Relaxed structures from a DFT study of Be on Ga's site at the As core of the 30° Shockley partial in GaAs (F-43m)

They can include metastable forms and reference structures, such as a clean host or a free molecule. Learned potentials proposed many of the starting structures, and made any amorphous part.

The defect in the dipole's cell (As288BeGa287, charge +1), relaxed in r2SCAN:
576
Lattice="21.4436 -19.6645 0.9696 20.3312 19.6645 -0.8532 0 0 16.0337" pbc="T T T"
As 12.492 9.402 -0.361
Ga 28.724 10.231 -0.287
As 17.188 6.129 -0.186
As 24.148 6.123 -0.155
Ga 19.506 6.937 -0.155
Ga 26.455 6.939 -0.206
As 19.484 9.394 -0.169
As 26.426 9.391 -0.212
Ga 14.824 10.209 -0.236
Ga 21.8 10.207 -0.163
As 14.854 12.674 -0.209
Ga 24.117 13.48 -0.156
As 21.908 2.851 -0.072
Ga 17.242 3.674 -0.118
Ga 24.214 3.669 -0.098
As 21.806 12.664 -0.128
Ga 17.184 13.485 -0.139
As 24.144 15.935 -0.08
Ga 22.018 0.397 0.046
As 17.254 15.945 -0.05
Ga 19.585 16.778 -0.027
Ga 15.15 0.395 0.063
Ga 26.862 -2.86 0.239
Ga 12.979 -2.848 0.298
As 12.891 -0.393 0.279
As 29.296 -6.939 0.402
As 31.643 -3.588 0.395
Ga 10.732 -6.285 0.474
Ga 31.624 -6.072 0.495
As 10.764 -3.881 0.487
As 8.395 -7 0.594
Ga 6.11 -2.894 0.716
Ga 33.998 -2.812 0.859
As 6.166 -0.426 0.867
Ga 3.929 0.442 0.971
As 41.229 -0.422 1.1
Ga 38.939 0.413 1.165
As 4.229 2.885 1.204
As 34.165 -0.369 1.288
Ga 6.598 3.678 1.27
As 6.645 6.14 1.372
Ga 34.491 3.749 1.507
As 34.529 6.191 1.542
Ga 8.993 6.922 1.558
Ga 11.329 10.25 1.616
As 11.426 2.651 1.691
As 32.192 2.992 1.679
As 13.676 6.106 1.718
Ga 29.909 6.999 1.674
As 29.892 9.438 1.694
As 9.71 -0.56 1.791
Ga 13.682 3.635 1.792
As 27.621 6.135 1.79
Ga 15.999 6.929 1.802
Ga 22.987 6.936 1.849
As 15.994 9.393 1.78
As 22.96 9.392 1.837
Ga 18.317 10.207 1.832
Ga 25.27 10.207 1.8
As 25.268 12.66 1.83
As 18.424 2.855 1.909
As 25.38 2.855 1.911
Ga 20.735 3.667 1.919
Ga 27.679 3.678 1.851
As 20.674 6.123 1.858
As 18.337 12.668 1.868
Ga 20.657 13.486 1.885
As 23.215 -0.42 2.049
As 30.044 -0.411 1.954
Be 11.728 0.386 2.048
Ga 25.517 0.401 2.01
As 20.713 15.945 1.972
Ga 23.031 16.776 1.951
As 16.259 -0.411 2.114
Ga 18.556 0.404 2.071
As 18.733 -16.787 2.211
Ga 21.046 -15.956 2.174
As 21.041 -3.683 2.192
Ga 16.395 -2.861 2.218
Ga 23.355 -2.872 2.194
As 21.112 -13.501 2.256
Ga 16.501 -12.665 2.316
Ga 23.434 -12.684 2.264
As 16.504 -10.215 2.339
As 23.454 -10.227 2.293
Ga 18.814 -9.402 2.295
Ga 25.781 -9.416 2.336
As 25.77 -6.957 2.309
As 18.79 -6.949 2.277
Ga 21.103 -6.137 2.26
As 14.103 -3.692 2.307
As 28.053 -3.681 2.286
Ga 30.373 -2.824 2.322
Ga 14.153 -6.141 2.354
Ga 28.097 -6.138 2.38
Ga 9.568 -2.946 2.405
Ga 32.169 0.652 2.384
As 30.452 -10.263 2.485
Ga 11.877 -9.433 2.469
As 11.861 -6.993 2.497
As 32.793 -6.936 2.535
Ga 7.241 -6.184 2.612
As 7.268 -3.741 2.664
Ga 7.576 0.393 2.731
Ga 35.133 -6.153 2.753
As 35.191 -3.692 2.843
Ga 37.545 -2.891 2.931
As 2.841 -0.423 2.973
Ga 0.558 0.422 3.037
As 37.792 -0.436 3.15
Ga 35.507 0.367 3.255
As 7.809 2.82 3.26
As 35.619 2.856 3.465
Ga 10.199 3.558 3.569
As 10.169 6.053 3.588
Ga 33.38 6.992 3.565
As 12.493 9.401 3.647
Ga 31.086 3.846 3.692
As 31.051 6.261 3.682
Ga 12.489 6.923 3.693
Ga 28.736 10.23 3.717
As 14.91 2.844 3.833
As 28.842 2.859 3.844
As 17.181 6.12 3.821
Ga 26.462 6.949 3.799
As 19.485 9.393 3.838
As 26.431 9.401 3.794
Ga 14.822 10.215 3.771
Ga 21.802 10.209 3.844
As 14.845 12.681 3.802
Ga 24.131 13.49 3.85
As 21.912 2.853 3.933
Ga 17.23 3.66 3.891
Ga 24.215 3.669 3.909
As 24.156 6.125 3.851
Ga 19.5 6.933 3.853
As 21.816 12.669 3.878
Ga 17.175 13.486 3.874
As 24.188 15.95 3.924
Ga 22.053 0.4 4.043
Ga 28.914 0.378 3.98
As 17.235 15.946 3.971
Ga 19.563 16.775 3.987
As 12.638 -0.399 4.054
As 19.758 -0.417 4.063
As 26.627 -0.423 4.058
Ga 14.978 0.39 4.07
As 22.19 -16.781 4.174
Ga 17.58 -15.961 4.23
Ga 24.522 -15.953 4.182
As 17.571 -3.686 4.218
As 24.531 -3.691 4.221
Ga 19.873 -2.869 4.186
As 17.643 -13.502 4.304
As 24.591 -13.497 4.271
Ga 19.954 -12.681 4.267
Ga 26.926 -12.688 4.333
As 19.969 -10.224 4.297
Ga 22.287 -9.41 4.293
As 15.326 -6.957 4.341
As 22.268 -6.954 4.274
Ga 17.63 -6.137 4.283
Ga 24.59 -6.146 4.298
Ga 26.85 -2.869 4.255
Ga 12.928 -2.82 4.288
As 13.051 -10.238 4.441
As 26.955 -10.225 4.354
Ga 15.35 -9.405 4.355
As 29.301 -6.936 4.41
As 31.66 -3.585 4.4
Ga 29.291 -9.411 4.461
Ga 10.672 -6.126 4.486
Ga 31.63 -6.07 4.501
As 10.637 -3.654 4.493
As 8.385 -6.988 4.601
Ga 6.179 -2.893 4.713
As 6.434 -0.431 4.8
Ga 34.039 -2.848 4.853
Ga 4.11 0.418 4.932
Ga 32.253 0.647 4.868
As 41.157 -0.423 5.128
Ga 38.868 0.416 5.208
As 4.257 2.875 5.201
As 34.38 -0.434 5.284
Ga 6.612 3.672 5.253
As 6.652 6.135 5.367
Ga 34.511 3.754 5.486
As 32.229 2.973 5.643
As 34.537 6.194 5.55
Ga 8.997 6.916 5.551
Ga 11.329 10.25 5.623
As 11.383 2.778 5.707
As 13.673 6.109 5.73
Ga 29.903 7.007 5.712
As 29.89 9.443 5.713
Ga 13.715 3.641 5.806
Ga 27.67 3.683 5.83
As 27.616 6.139 5.798
Ga 16.001 6.93 5.809
As 15.994 9.393 5.786
As 22.957 9.387 5.844
Ga 18.319 10.205 5.838
Ga 25.267 10.198 5.809
As 25.257 12.649 5.844
As 30.241 -0.355 5.95
As 18.428 2.856 5.911
As 25.374 2.854 5.92
Ga 20.739 3.667 5.925
As 20.675 6.122 5.864
Ga 22.987 6.933 5.854
As 18.341 12.665 5.872
Ga 20.661 13.486 5.888
Ga 23.038 16.783 5.943
As 16.275 -0.418 6.04
Ga 18.569 0.404 6.034
Ga 25.48 0.399 6.048
As 20.721 15.945 5.969
As 23.189 -0.423 6.075
As 18.719 -16.785 6.224
Ga 21.036 -15.953 6.186
As 21.038 -3.685 6.206
Ga 16.399 -2.867 6.209
Ga 23.35 -2.874 6.206
Ga 11.654 0.36 6.201
As 21.107 -13.498 6.266
Ga 16.506 -12.662 6.322
Ga 23.429 -12.677 6.273
As 23.455 -10.22 6.302
Ga 18.815 -9.402 6.306
Ga 25.783 -9.408 6.346
As 18.788 -6.949 6.291
As 25.779 -6.948 6.317
Ga 14.156 -6.145 6.342
Ga 21.101 -6.139 6.273
As 14.105 -3.693 6.269
As 28.077 -3.661 6.29
Ga 30.402 -2.789 6.321
As 16.506 -10.213 6.352
Ga 11.877 -9.438 6.443
As 11.863 -6.998 6.435
Ga 28.108 -6.125 6.387
As 30.454 -10.267 6.489
As 32.79 -6.936 6.545
Ga 7.229 -6.208 6.629
Ga 9.528 -3.002 6.616
As 7.227 -3.77 6.71
Ga 35.128 -6.152 6.773
As 35.176 -3.69 6.879
As 2.881 -0.414 6.909
Ga 7.362 0.428 6.938
Ga 37.525 -2.88 6.952
Ga 0.591 0.423 6.992
As 9.533 -0.61 7.24
As 37.709 -0.418 7.206
Ga 35.41 0.442 7.344
As 7.764 2.85 7.287
As 35.601 2.901 7.486
Ga 10.158 3.594 7.627
As 10.156 6.076 7.605
Ga 33.373 6.997 7.572
Ga 31.087 3.729 7.679
As 31.071 6.181 7.681
Ga 12.488 6.928 7.705
As 12.493 9.404 7.655
Ga 28.723 10.227 7.729
As 14.942 2.849 7.847
As 28.814 2.883 7.842
As 17.19 6.131 7.829
Ga 26.455 6.937 7.81
As 19.485 9.395 7.847
As 26.425 9.389 7.804
Ga 14.826 10.211 7.779
As 14.854 12.675 7.808
Ga 28.999 0.438 7.915
As 21.907 2.851 7.943
Ga 17.252 3.677 7.896
Ga 24.213 3.668 7.919
As 24.148 6.122 7.862
Ga 19.508 6.938 7.861
Ga 21.801 10.206 7.853
As 21.805 12.663 7.888
Ga 17.184 13.486 7.878
Ga 24.115 13.479 7.86
As 24.14 15.934 7.936
As 26.698 -0.411 8.035
As 17.254 15.945 7.967
Ga 19.584 16.778 7.99
As 12.959 -0.453 8.141
As 19.712 -0.414 8.076
Ga 15.206 0.407 8.064
Ga 22.016 0.397 8.06
As 22.198 -16.781 8.173
Ga 17.579 -15.956 8.247
Ga 24.53 -15.955 8.179
As 17.555 -3.681 8.226
As 24.541 -3.684 8.228
Ga 19.86 -2.867 8.195
As 17.642 -13.498 8.316
As 24.594 -13.5 8.271
Ga 19.954 -12.68 8.278
Ga 26.931 -12.698 8.334
As 19.972 -10.223 8.306
Ga 22.29 -9.408 8.303
As 22.274 -6.952 8.282
Ga 17.617 -6.135 8.292
Ga 24.596 -6.141 8.305
Ga 12.989 -2.911 8.299
Ga 26.862 -2.861 8.256
As 13.029 -10.218 8.45
As 26.956 -10.232 8.36
Ga 15.338 -9.403 8.363
As 15.308 -6.95 8.35
As 29.297 -6.941 8.419
As 31.643 -3.589 8.412
Ga 29.29 -9.417 8.467
Ga 10.731 -6.299 8.486
Ga 31.624 -6.072 8.512
As 10.758 -3.892 8.489
As 8.392 -7.005 8.609
Ga 6.105 -2.898 8.73
Ga 33.998 -2.812 8.875
As 6.148 -0.425 8.871
Ga 3.911 0.444 8.982
As 41.23 -0.421 9.116
Ga 38.939 0.413 9.181
As 4.226 2.886 9.221
As 34.165 -0.369 9.305
Ga 6.593 3.684 9.283
As 6.641 6.143 9.388
Ga 34.49 3.749 9.524
As 34.529 6.191 9.559
Ga 8.989 6.924 9.575
Ga 11.329 10.249 9.634
As 11.427 2.807 9.704
As 32.192 2.992 9.696
As 13.686 6.128 9.736
Ga 29.908 6.998 9.691
As 29.891 9.437 9.711
As 9.586 -0.62 9.772
Ga 13.742 3.669 9.813
As 27.621 6.134 9.807
Ga 16.012 6.941 9.819
As 15.998 9.401 9.798
Ga 18.321 10.211 9.849
Ga 25.269 10.203 9.817
As 25.263 12.655 9.847
As 18.427 2.856 9.926
As 25.38 2.855 9.927
Ga 20.738 3.668 9.936
Ga 27.678 3.678 9.868
As 20.675 6.123 9.875
Ga 22.987 6.935 9.866
As 22.959 9.39 9.854
As 18.339 12.671 9.885
Ga 20.658 13.487 9.902
As 30.044 -0.411 9.971
Ga 25.515 0.4 10.027
As 20.713 15.946 9.989
Ga 23.03 16.776 9.969
As 16.27 -0.414 10.129
As 23.212 -0.419 10.065
Ga 11.771 0.394 10.09
Ga 18.567 0.405 10.086
As 18.733 -16.787 10.228
Ga 21.046 -15.956 10.191
As 21.04 -3.683 10.208
Ga 16.405 -2.867 10.235
Ga 23.354 -2.872 10.21
As 21.112 -13.5 10.273
Ga 16.5 -12.663 10.333
Ga 23.434 -12.684 10.281
As 23.455 -10.227 10.31
Ga 18.813 -9.402 10.311
As 25.771 -6.958 10.326
As 18.789 -6.949 10.294
Ga 21.102 -6.137 10.277
As 14.112 -3.699 10.324
As 28.053 -3.682 10.303
Ga 30.373 -2.825 10.339
As 16.503 -10.213 10.357
Ga 25.781 -9.416 10.353
Ga 14.156 -6.151 10.371
Ga 28.097 -6.14 10.397
Ga 9.563 -3.006 10.423
Ga 32.169 0.652 10.401
As 30.452 -10.262 10.502
Ga 11.877 -9.436 10.486
As 11.861 -6.994 10.514
As 32.793 -6.936 10.552
Ga 7.236 -6.197 10.628
As 7.254 -3.754 10.682
Ga 35.133 -6.153 10.77
Ga 7.503 0.414 10.761
As 35.191 -3.692 10.86
Ga 37.545 -2.891 10.948
As 2.84 -0.423 10.992
Ga 0.557 0.422 11.054
As 37.793 -0.436 11.167
Ga 35.507 0.366 11.272
As 7.803 2.827 11.279
As 35.619 2.856 11.482
Ga 10.183 3.578 11.642
As 10.165 6.066 11.613
Ga 33.38 6.993 11.582
Ga 31.085 3.847 11.709
As 31.051 6.261 11.699
Ga 12.492 6.925 11.718
As 12.493 9.403 11.665
Ga 28.737 10.228 11.735
As 17.185 6.125 11.84
Ga 26.462 6.949 11.816
As 26.431 9.401 11.811
Ga 14.823 10.216 11.79
As 14.846 12.682 11.82
As 14.922 2.853 11.864
As 28.842 2.86 11.86
Ga 17.245 3.667 11.911
Ga 24.216 3.669 11.926
As 24.156 6.125 11.869
Ga 19.505 6.936 11.872
As 19.486 9.394 11.855
Ga 21.803 10.21 11.862
As 21.817 12.669 11.895
Ga 17.176 13.487 11.892
Ga 24.131 13.489 11.868
As 24.187 15.949 11.942
Ga 28.913 0.378 11.996
As 21.913 2.853 11.951
As 17.236 15.946 11.988
Ga 19.564 16.776 12.005
As 19.755 -0.416 12.086
As 26.626 -0.423 12.074
Ga 15.049 0.406 12.106
Ga 22.051 0.4 12.062
As 22.19 -16.781 12.192
Ga 17.579 -15.961 12.247
Ga 24.522 -15.952 12.202
As 17.573 -3.686 12.237
As 24.531 -3.691 12.238
Ga 19.875 -2.868 12.204
As 12.727 -0.428 12.227
As 17.643 -13.502 12.321
As 24.59 -13.497 12.289
Ga 19.955 -12.681 12.284
As 19.969 -10.224 12.313
Ga 22.287 -9.41 12.31
As 22.268 -6.954 12.291
Ga 17.63 -6.138 12.3
Ga 24.59 -6.146 12.315
Ga 12.941 -2.874 12.321
Ga 26.85 -2.869 12.272
Ga 26.926 -12.688 12.353
As 26.955 -10.225 12.371
Ga 15.349 -9.403 12.373
As 15.324 -6.954 12.365
As 29.301 -6.937 12.428
As 31.66 -3.586 12.417
As 13.05 -10.236 12.459
Ga 29.291 -9.413 12.481
Ga 10.672 -6.13 12.505
Ga 31.63 -6.071 12.518
As 10.636 -3.653 12.521
As 8.385 -6.99 12.618
Ga 6.178 -2.899 12.736
As 6.428 -0.437 12.836
Ga 34.039 -2.848 12.87
Ga 32.254 0.647 12.885
Ga 4.104 0.417 12.956
As 41.16 -0.423 13.148
Ga 38.87 0.416 13.225
As 4.258 2.874 13.221
As 34.38 -0.434 13.3
Ga 6.613 3.672 13.287
As 6.653 6.135 13.386
Ga 34.511 3.754 13.502
As 34.537 6.194 13.567
Ga 8.997 6.917 13.586
Ga 11.328 10.25 13.643
As 11.384 2.778 13.746
As 32.229 2.973 13.66
Ga 29.904 7.008 13.729
As 29.89 9.445 13.731
Ga 13.716 3.642 13.838
Ga 27.67 3.683 13.847
As 13.673 6.11 13.751
As 27.616 6.14 13.815
Ga 16.001 6.931 13.829
As 15.994 9.394 13.804
Ga 25.268 10.199 13.827
As 18.43 2.856 13.934
As 25.374 2.855 13.937
Ga 20.74 3.667 13.944
As 20.676 6.123 13.882
Ga 22.988 6.934 13.872
As 22.958 9.388 13.862
Ga 18.319 10.206 13.856
As 25.259 12.65 13.862
As 18.342 12.666 13.89
Ga 20.662 13.487 13.906
As 30.241 -0.354 13.966
As 20.722 15.946 13.986
Ga 23.04 16.783 13.962
As 16.279 -0.418 14.091
As 23.189 -0.422 14.093
Ga 18.572 0.405 14.065
Ga 25.48 0.4 14.065
As 18.719 -16.785 14.241
Ga 21.036 -15.954 14.203
As 21.038 -3.685 14.224
Ga 16.401 -2.869 14.229
Ga 23.35 -2.874 14.223
As 21.107 -13.498 14.283
Ga 16.506 -12.662 14.339
Ga 23.429 -12.677 14.291
As 23.455 -10.22 14.318
Ga 18.815 -9.402 14.323
As 18.788 -6.949 14.309
As 25.779 -6.948 14.334
Ga 21.101 -6.139 14.29
As 14.106 -3.688 14.317
As 28.076 -3.661 14.307
Ga 30.402 -2.788 14.337
Ga 11.651 0.378 14.336
As 16.506 -10.212 14.37
Ga 25.783 -9.409 14.364
Ga 14.156 -6.141 14.371
Ga 28.108 -6.125 14.404
As 30.454 -10.267 14.51
Ga 11.877 -9.435 14.462
As 11.863 -6.994 14.457
As 32.79 -6.936 14.563
Ga 7.231 -6.207 14.648
As 7.232 -3.769 14.73
Ga 9.531 -2.991 14.655
Ga 35.128 -6.152 14.791
As 35.176 -3.69 14.896
As 2.885 -0.415 14.935
Ga 37.525 -2.88 14.969
Ga 0.594 0.422 15.012
Ga 7.371 0.435 14.97
As 37.709 -0.418 15.223
As 9.532 -0.606 15.294
As 7.78 2.854 15.31
Ga 35.411 0.442 15.36
As 35.601 2.901 15.502
As 10.159 6.06 15.629
Ga 33.373 6.998 15.588
Ga 10.191 3.569 15.71
Ga 31.087 3.729 15.696
As 31.071 6.181 15.698
Ga 12.483 6.925 15.729
Ga 28.999 0.438 15.931
As 14.936 2.846 15.873
As 28.815 2.884 15.859
As 19.715 -0.414 16.101
As 26.698 -0.411 16.051
As 22.198 -16.782 16.19
Ga 24.53 -15.956 16.199
As 17.555 -3.68 16.248
As 24.542 -3.684 16.244
Ga 19.86 -2.867 16.213
Ga 17.58 -15.956 16.263
As 17.642 -13.498 16.333
As 24.594 -13.5 16.289
Ga 19.954 -12.68 16.295
As 19.973 -10.223 16.323
Ga 22.29 -9.408 16.32
As 22.274 -6.952 16.299
Ga 17.617 -6.134 16.31
Ga 24.596 -6.14 16.322
Ga 26.932 -12.699 16.356
As 26.956 -10.232 16.377
Ga 15.338 -9.403 16.381
As 15.31 -6.951 16.373
As 13.029 -10.217 16.467
Ga 29.29 -9.415 16.486
